Relaxed structures from a DFT study of a free-standing (-101) film of 8 cation layers cut from monoclinic (P21/c) ZrO2; 1×2 cell, bare

They can include metastable forms, forms that only their symmetry keeps from distorting, and reference structures, such as a clean host or a free molecule. Many lattices were held, and may come from another functional. Learned potentials proposed many of the starting structures, and made any amorphous part.

A film (64 O and 32 Zr atoms), relaxed in r2SCAN+rVV10:
96
Lattice="5.2336 0 0 0 13.5194 0 0 0 29.2" pbc="T T F"
O 2.713 4.59 7.006
O 2.714 11.35 7.006
O 1.366 0.923 7.658
O 1.366 7.683 7.659
O 3.85 1.235 7.937
O 3.85 7.995 7.937
Zr 2.466 2.825 7.953
Zr 2.466 9.585 7.953
Zr 2.671 6.248 8.108
Zr 2.671 13.008 8.107
O 0.569 3.092 8.684
O 0.569 9.852 8.684
Zr 0.131 1.047 9.411
Zr 0.131 7.807 9.411
O 1.218 5.839 9.538
O 1.218 12.599 9.538
O 3.137 3.639 9.578
O 3.137 10.398 9.579
O 3.969 6.167 9.768
O 3.969 12.927 9.768
Zr 5.055 4.29 10.127
Zr 5.055 11.05 10.127
O 1.99 1.26 10.514
O 1.99 8.02 10.514
O 4.723 2.229 10.951
O 4.723 8.989 10.952
Zr 2.425 6.093 11.445
Zr 2.425 12.852 11.445
O 1.359 4.144 11.57
O 1.359 10.904 11.57
Zr 2.86 2.597 11.826
Zr 2.86 9.357 11.826
O 3.894 4.598 11.91
O 3.895 11.357 11.91
O 0.758 6.351 12.593
O 0.758 13.111 12.593
O 3.353 0.619 12.679
O 3.353 7.378 12.679
Zr 0.226 4.338 13.415
Zr 0.226 11.098 13.415
O 1.313 2.386 13.463
O 1.313 9.146 13.463
O 4 2.827 13.769
O 4 9.587 13.769
Zr 5.064 0.905 13.873
Zr 5.064 7.664 13.873
O 1.909 4.601 14.566
O 4.526 5.672 14.634
O 1.909 11.36 14.566
O 4.526 12.432 14.634
Zr 2.447 2.608 15.327
Zr 2.447 9.368 15.327
O 1.383 0.686 15.431
O 1.383 7.446 15.431
O 3.93 1.128 15.737
O 3.93 7.887 15.737
Zr 2.844 5.934 15.785
Zr 2.844 12.694 15.785
O 0.736 2.895 16.52
O 0.736 9.655 16.52
O 3.375 3.922 16.607
O 3.375 10.682 16.607
O 1.278 5.676 17.29
O 1.278 12.436 17.29
Zr 0.243 0.917 17.373
Zr 0.243 7.676 17.373
O 3.976 6.129 17.63
O 3.976 12.889 17.63
Zr 5.043 4.181 17.755
Zr 5.043 10.941 17.755
O 2.106 1.287 18.249
O 2.106 8.046 18.249
O 4.608 2.255 18.686
O 4.608 9.014 18.686
Zr 2.439 5.986 19.073
Zr 2.439 12.746 19.073
O 1.353 4.108 19.432
O 1.353 10.868 19.432
O 0.52 6.636 19.621
O 0.52 13.396 19.622
O 3.836 4.436 19.662
O 3.836 11.196 19.662
Zr 2.749 2.47 19.789
Zr 2.749 9.229 19.789
O 3.186 0.424 20.516
O 3.186 7.183 20.516
Zr 0.055 4.028 21.092
Zr 0.055 10.787 21.092
Zr 5.083 0.691 21.247
Zr 5.083 7.451 21.247
O 1.234 2.281 21.263
O 1.234 9.041 21.263
O 3.984 2.593 21.541
O 3.984 9.352 21.541
O 0.097 5.686 22.194
O 0.097 12.445 22.194

A film (64 O and 32 Zr atoms), relaxed in r2SCAN+rVV10:
96
Lattice="5.2336 0 0 0 13.5194 0 0 0 29.7" pbc="T T F"
O 2.451 4.656 6.99
O 2.709 11.33 7.259
O 1.311 0.934 7.81
O 1.375 7.637 7.943
Zr 2.388 2.893 7.966
O 3.792 1.303 8.113
O 3.838 7.934 8.154
Zr 2.462 9.533 8.187
Zr 2.669 6.134 8.34
Zr 2.634 13.032 8.288
O 0.623 3.116 8.916
O 0.552 9.852 8.904
O 3.204 4 9.356
Zr 0.098 1.094 9.569
Zr 0.112 7.807 9.644
O 1.192 12.639 9.737
O 1.19 5.84 9.793
O 3.113 10.359 9.821
O 3.926 12.956 9.942
O 3.952 6.253 10.092
Zr 4.998 4.329 10.33
Zr 5.024 11.065 10.328
O 1.88 1.315 10.806
O 1.938 8.029 10.787
O 4.514 2.309 11.004
O 4.707 9.019 11.201
Zr 2.388 6.1 11.68
Zr 2.379 12.885 11.652
O 1.323 4.113 11.8
O 1.329 10.943 11.779
Zr 2.836 9.379 12.026
O 3.837 4.562 12.12
O 3.869 11.406 12.114
Zr 2.799 2.585 12.159
O 0.713 6.334 12.836
O 3.356 0.631 12.895
O 3.313 7.388 12.917
O 0.757 13.129 12.872
Zr 0.188 11.117 13.625
O 1.262 2.378 13.746
Zr 0.187 4.343 13.657
O 1.264 9.165 13.683
O 3.962 2.825 14.039
O 3.955 9.611 13.984
Zr 5.015 7.676 14.079
Zr 5.021 0.885 14.167
O 1.854 4.599 14.829
O 1.843 11.367 14.831
O 4.47 5.676 14.867
O 4.461 12.428 14.864
Zr 2.403 9.391 15.527
Zr 2.397 2.599 15.617
O 1.338 0.664 15.711
O 1.344 7.451 15.657
O 3.878 7.898 15.949
O 3.88 1.11 16.011
Zr 2.803 5.932 16.042
Zr 2.806 12.677 16.07
O 0.694 2.889 16.776
O 0.738 9.645 16.801
O 3.375 10.667 16.822
O 3.328 3.941 16.86
Zr 0.18 7.691 17.537
O 1.218 5.713 17.577
O 1.252 12.392 17.581
Zr 0.218 0.898 17.665
O 3.938 6.162 17.897
O 3.945 12.854 17.916
Zr 5.002 4.174 18.016
Zr 4.996 10.912 18.045
O 2.088 1.261 18.496
O 1.896 7.967 18.692
O 4.552 2.248 18.907
O 4.496 8.962 18.892
Zr 2.378 5.947 19.368
Zr 2.406 12.736 19.369
O 1.332 4.025 19.607
O 1.308 10.842 19.752
O 3.805 4.438 19.905
O 0.496 13.439 19.876
O 3.807 11.159 19.957
Zr 2.727 2.473 20.055
Zr 2.713 9.183 20.126
O 0.585 6.276 20.343
O 3.168 0.429 20.794
O 3.238 7.162 20.78
Zr 0.05 4.148 21.362
Zr 0.016 10.767 21.405
Zr 5.079 0.747 21.51
O 1.221 2.347 21.549
O 1.173 8.977 21.58
Zr 5.002 7.388 21.729
O 3.992 2.643 21.754
O 3.927 9.346 21.886
O 0.09 12.468 22.435
O 5.065 5.627 22.71

A film (64 O and 32 Zr atoms), relaxed in r2SCAN+rVV10:
96
Lattice="5.2336 0 0 0 13.5194 0 0 0 29.8" pbc="T T F"
O 2.464 11.417 7.006
O 2.726 4.572 7.283
O 1.332 7.692 7.833
O 1.394 0.879 7.967
Zr 2.408 9.654 7.985
O 3.811 8.064 8.139
O 3.857 1.175 8.173
Zr 2.482 2.774 8.209
Zr 2.655 6.272 8.314
Zr 2.688 12.895 8.356
O 0.571 3.093 8.928
O 0.648 9.877 8.939
O 3.229 10.767 9.367
Zr 0.12 7.854 9.591
Zr 0.132 1.05 9.669
O 3.132 3.602 9.844
O 1.213 5.88 9.763
O 1.211 12.602 9.814
O 3.947 6.197 9.967
O 3.971 13.016 10.113
Zr 5.019 11.092 10.349
Zr 5.044 4.305 10.353
O 1.957 1.273 10.811
O 1.899 8.076 10.831
O 4.535 9.074 11.021
O 4.725 2.261 11.226
Zr 2.4 6.128 11.676
Zr 2.41 12.862 11.7
O 1.347 4.185 11.807
O 1.347 10.875 11.819
Zr 2.854 2.622 12.054
O 3.887 4.647 12.14
O 3.86 11.326 12.139
Zr 2.825 9.346 12.179
O 3.332 0.631 12.941
O 0.783 6.37 12.903
O 3.383 7.395 12.913
O 0.732 13.099 12.851
O 1.282 2.404 13.71
Zr 0.204 4.358 13.653
Zr 0.217 11.108 13.675
O 1.294 9.141 13.771
O 3.972 2.853 14.012
Zr 5.034 0.915 14.101
O 3.995 9.588 14.055
Zr 5.047 7.648 14.191
O 1.884 11.376 14.844
O 1.847 4.603 14.868
O 4.468 5.673 14.884
O 4.501 12.444 14.885
Zr 2.42 2.629 15.554
Zr 2.435 9.37 15.635
O 1.364 0.694 15.691
O 1.359 7.42 15.742
O 3.899 1.137 15.981
O 3.902 7.872 16.032
Zr 2.819 5.916 16.097
Zr 2.841 12.692 16.071
O 3.395 3.906 16.838
O 0.75 9.653 16.788
O 0.773 2.89 16.855
O 3.378 10.725 16.856
Zr 0.221 0.939 17.566
O 1.242 5.639 17.635
O 1.273 12.477 17.625
Zr 0.226 7.652 17.681
O 3.916 6.091 17.941
O 3.996 12.918 17.943
Zr 5.055 10.925 18.041
Zr 4.988 4.154 18.085
O 2.081 7.997 18.599
O 1.882 1.176 18.785
O 4.51 9.028 18.797
O 4.493 2.214 18.902
Zr 2.381 5.98 19.413
Zr 2.445 12.657 19.405
O 1.405 10.708 19.585
O 1.307 4.093 19.792
O 0.283 6.711 19.891
O 3.803 4.403 20.015
O 3.893 11.179 20.002
Zr 2.869 9.201 20.118
Zr 2.745 2.414 20.175
O 0.756 12.934 20.544
O 3.358 0.397 20.76
O 2.562 7.166 21.034
Zr 0.041 3.997 21.449
Zr 0.216 10.925 21.432
O 1.198 2.2 21.612
Zr 0.546 7.496 21.634
O 4.401 9.087 21.568
Zr 5.029 0.603 21.816
O 1.602 9.462 21.823
O 3.952 2.568 21.944
O 0.29 5.667 22.493
O 5.009 12.369 22.794
